Relaxed crystal structures

Rb4KBi2 (R-3m), relaxed in r2SCAN+rVV10:
{"group": "R-3m", "cell": {"a": 6.22, "c": 59.381}, "sites": [["Rb", "6c", 0, 0, 0.0865], ["Rb", "6c", 0, 0, 0.1506], ["Rb", "6c", 0, 0, 0.2793], ["Rb", "6c", 0, 0, 0.343], ["K", "6c", 0, 0, 0.4512], ["Bi", "6c", 0, 0, 0.0262], ["Bi", "6c", 0, 0, 0.2148]]}

K4NaBi2 (R-3m), relaxed in r2SCAN+rVV10:
{"group": "R-3m", "cell": {"a": 5.816, "c": 57.534}, "sites": [["K", "6c", 0, 0, 0.0875], ["K", "6c", 0, 0, 0.1504], ["K", "6c", 0, 0, 0.2789], ["K", "6c", 0, 0, 0.3429], ["Na", "6c", 0, 0, 0.4519], ["Bi", "6c", 0, 0, 0.0271], ["Bi", "6c", 0, 0, 0.2144]]}

RbK4Bi2 (R-3m), relaxed in r2SCAN+rVV10:
{"group": "R-3m", "cell": {"a": 6.092, "c": 57.759}, "sites": [["K", "6c", 0, 0, 0.0861], ["Rb", "6c", 0, 0, 0.1503], ["K", "6c", 0, 0, 0.2801], ["K", "6c", 0, 0, 0.3455], ["K", "6c", 0, 0, 0.4469], ["Bi", "6c", 0, 0, 0.0269], ["Bi", "6c", 0, 0, 0.2167]]}

Cs4NaBi2 (R-3m), relaxed in r2SCAN+rVV10:
{"group": "R-3m", "cell": {"a": 6.209, "c": 62.369}, "sites": [["Cs", "6c", 0, 0, 0.0855], ["Cs", "6c", 0, 0, 0.1499], ["Cs", "6c", 0, 0, 0.2794], ["Cs", "6c", 0, 0, 0.3403], ["Na", "6c", 0, 0, 0.4514], ["Bi", "6c", 0, 0, 0.025], ["Bi", "6c", 0, 0, 0.2149]]}

Rb4NaBi2 (R-3m), relaxed in r2SCAN+rVV10:
{"group": "R-3m", "cell": {"a": 5.995, "c": 60.016}, "sites": [["Rb", "6c", 0, 0, 0.0866], ["Rb", "6c", 0, 0, 0.1501], ["Rb", "6c", 0, 0, 0.279], ["Rb", "6c", 0, 0, 0.3411], ["Na", "6c", 0, 0, 0.4517], ["Bi", "6c", 0, 0, 0.0261], ["Bi", "6c", 0, 0, 0.2146]]}

CsK4Bi2 (R-3m), relaxed in r2SCAN+rVV10:
{"group": "R-3m", "cell": {"a": 6.255, "c": 56.687}, "sites": [["K", "6c", 0, 0, 0.0874], ["K", "6c", 0, 0, 0.1512], ["K", "6c", 0, 0, 0.2784], ["Cs", "6c", 0, 0, 0.343], ["K", "6c", 0, 0, 0.451], ["Bi", "6c", 0, 0, 0.0276], ["Bi", "6c", 0, 0, 0.2145]]}

K4LiBi2 (R-3m), relaxed in PBE:
{"group": "R-3m", "cell": {"a": 5.76, "c": 59.404}, "sites": [["K", "6c", 0, 0, 0.0885], ["K", "6c", 0, 0, 0.1502], ["K", "6c", 0, 0, 0.2789], ["K", "6c", 0, 0, 0.3429], ["Li", "6c", 0, 0, 0.4523], ["Bi", "6c", 0, 0, 0.0268], ["Bi", "6c", 0, 0, 0.2143]]}

RbK4Bi2 (R-3m), relaxed in r2SCAN+rVV10:
{"group": "R-3m", "cell": {"a": 6.14, "c": 56.873}, "sites": [["K", "6c", 0, 0, 0.0874], ["K", "6c", 0, 0, 0.1511], ["K", "6c", 0, 0, 0.2786], ["Rb", "6c", 0, 0, 0.3438], ["K", "6c", 0, 0, 0.4509], ["Bi", "6c", 0, 0, 0.0275], ["Bi", "6c", 0, 0, 0.2146]]}
